Relaxed surfaces of CdSe2Mg2Te (P3m1)

Miller indices refer to the conventional cell with roughly a = 4.3 Å, c = 10.7 Å. A slab's termination, or an adsorbate's site, needn't be the most stable one. Unless it was free, the lattice is the bulk crystal's, which may come from another functional.

A (11-20) slab (5 Cd, 10 Mg, 10 Se and 5 Te atoms), relaxed in r2SCAN+rVV10:
30
Lattice="7.5105 0 0 0 10.6474 0 0 0 23.0524" pbc="T T F"
Te 4.908 9.529 6.651
Se 0.011 2.657 7.198
Se 2.533 5.938 7.262
Cd 7.183 0.129 7.504
Mg 4.748 7.001 7.727
Mg 2.296 3.513 7.767
Cd 3.93 10.459 9.112
Te 1.324 9.455 9.27
Se 3.903 2.47 9.423
Mg 6.352 3.343 9.353
Se 6.328 5.938 9.417
Mg 1.318 6.667 9.37
Se 0.099 2.593 11.526
Mg 2.616 3.261 11.526
Se 2.567 5.87 11.526
Mg 5.053 6.674 11.526
Te 5.046 9.474 11.526
Cd 0.12 10.581 11.526
Se 3.903 2.47 13.629
Se 6.328 5.938 13.636
Mg 6.352 3.343 13.7
Mg 1.318 6.667 13.683
Te 1.324 9.455 13.782
Cd 3.93 10.459 13.941
Mg 2.296 3.513 15.286
Mg 4.748 7.001 15.325
Cd 7.183 0.129 15.548
Se 2.533 5.938 15.79
Se 0.011 2.657 15.854
Te 4.908 9.529 16.402

A (01-14) slab (5 Cd, 10 Mg, 10 Se and 5 Te atoms), relaxed in r2SCAN+rVV10 with the first 6 atoms held:
30
Lattice="4.3362 0 0 0 18.412 0 0 0 23.3978" pbc="T T F"
Cd 0 6.129 11.533
Se 2.168 10.719 11.551
Mg 0 12.161 11.681
Te 2.168 4.432 11.764
Se 2.168 16.716 11.75
Mg 0 18.169 11.865
Te 2.168 16.143 6.999
Se 2.168 4.675 7.217
Se 2.168 10.747 7.408
Cd 0 17.623 7.729
Mg 0 5.783 7.834
Mg 0 11.905 7.932
Cd 2.168 3.062 9.271
Se 0 7.754 9.435
Mg 2.168 9.197 9.428
Te 0 1.294 9.513
Mg 2.168 15.158 9.612
Se 0 13.747 9.685
Se 0 13.803 13.675
Se 0 1.287 13.937
Te 0 7.641 13.918
Cd 2.168 9.422 13.92
Mg 2.168 15.205 13.855
Mg 2.168 2.729 14.041
Mg 0 5.403 15.515
Cd 0 12.066 15.579
Mg 0 17.731 15.555
Se 2.168 16.562 16.013
Se 2.168 4.246 16.068
Te 2.168 10.679 16.45

A (01-13) slab (5 Cd, 10 Mg, 10 Se and 5 Te atoms), relaxed in r2SCAN+rVV10 with the first 10 atoms held:
30
Lattice="4.3362 0 0 -2.1681 15.5012 0 0 0 26.5709" pbc="T T F"
Se 2.168 4.545 11.312
Mg 0 5.954 11.643
Se 2.168 10.454 12.349
Mg 0 11.877 12.666
Te 0 1.018 13.22
Cd 2.168 2.731 13.23
Se 0 7.274 13.891
Mg 2.168 8.683 14.222
Se 0 13.183 14.928
Mg 2.168 14.606 15.245
Se 2.168 5.234 7.247
Te 2.168 10.651 7.607
Mg 0 6.233 7.923
Cd 0 11.995 8.57
Se 0 1.955 8.706
Mg 2.168 3.283 8.922
Se 0 7.833 9.942
Mg 2.168 9.218 9.981
Cd 0 0.098 10.415
Te 0 13.801 10.643
Te 2.168 3.974 15.82
Cd 0 5.754 16.075
Se 2.168 10.036 16.433
Mg 0 11.385 16.77
Mg 2.168 1.568 16.955
Se 0 0.331 17.568
Cd 2.168 8.072 18.103
Te 0 6.585 18.785
Mg 2.168 13.574 18.792
Se 0 12.404 19.131

A (10-10) slab (8 Cd, 16 Mg, 16 Se and 8 Te atoms), relaxed in r2SCAN+rVV10 with the first 20 atoms held:
48
Lattice="8.6724 0 0 0 10.6474 0 0 0 29.4011" pbc="T T F"
Cd 0 0.003 12.197
Cd 4.336 0.003 12.197
Se 0 2.643 12.197
Se 4.336 2.643 12.197
Mg 2.168 3.371 13.449
Mg 6.504 3.371 13.449
Se 2.168 5.948 13.449
Se 6.504 5.948 13.449
Mg 0 6.695 14.701
Mg 4.336 6.695 14.701
Te 0 9.481 14.701
Te 4.336 9.481 14.701
Cd 2.168 0.003 15.952
Cd 6.504 0.003 15.952
Se 2.168 2.643 15.952
Se 6.504 2.643 15.952
Mg 0 3.371 17.204
Mg 4.336 3.371 17.204
Se 0 5.948 17.204
Se 4.336 5.948 17.204
Te 0 9.726 6.716
Cd 1.707 0.554 8.323
Cd 6.965 0.554 8.323
Se 2.174 3 8.45
Se 6.498 3 8.45
Mg 0 8.379 9.06
Mg 0 3.526 9.677
Mg 4.336 3.558 9.715
Se 4.336 6.098 9.698
Se 0 6.089 10.001
Te 2.173 9.575 10.67
Te 6.5 9.575 10.67
Mg 2.308 6.678 11.003
Mg 6.365 6.678 11.003
Mg 2.152 6.735 18.457
Mg 6.521 6.735 18.457
Te 2.334 9.539 18.533
Te 6.338 9.539 18.533
Cd 0 10.633 19.309
Se 4.336 2.471 19.646
Se 0 2.596 19.705
Mg 2.245 3.698 20.384
Mg 6.427 3.698 20.384
Cd 4.336 10.474 20.399
Se 2.123 6.077 20.9
Se 6.549 6.077 20.9
Mg 4.336 7.138 21.604
Te 4.336 9.515 22.869
